Relaxed structures: Fm-3m K2O(111) on Fd-3m C(111)

1 cell of K2O(111) on 3 of C(111), with [1-10] along [1-21]; the film is strained by −2.6% and −2.6% in the plane and +3.2% along its normal. The learned potential PET-MAD placed the film on the substrate, for up to three pairs of terminations. DFT then relaxed up to 6 Å on each side of the interface, with the rest of the substrate held and the rest of the film rigid, and the same atoms of each slab alone.

The strained slab of Fm-3m K2O(111) alone (10 K and 5 O atoms), relaxed in r2SCAN+rVV10:
15
Lattice="0 4.3586 0 -3.7747 -2.1793 0 0 0 30.24" pbc="T T F"
K -2.537 -0.337 6.556
O -1.278 1.844 7.591
K -0.021 4.022 8.541
K -1.279 1.845 10.394
O -0.021 4.025 11.343
K -2.538 -0.333 12.303
K -0.021 4.026 14.163
O -2.538 -0.333 15.124
K -1.28 1.847 16.077
K -2.537 -0.333 17.936
O -1.278 1.845 18.873
K -0.025 4.025 19.838
K -1.28 1.848 21.691
O -0.025 4.028 22.639
K -2.542 -0.334 23.729
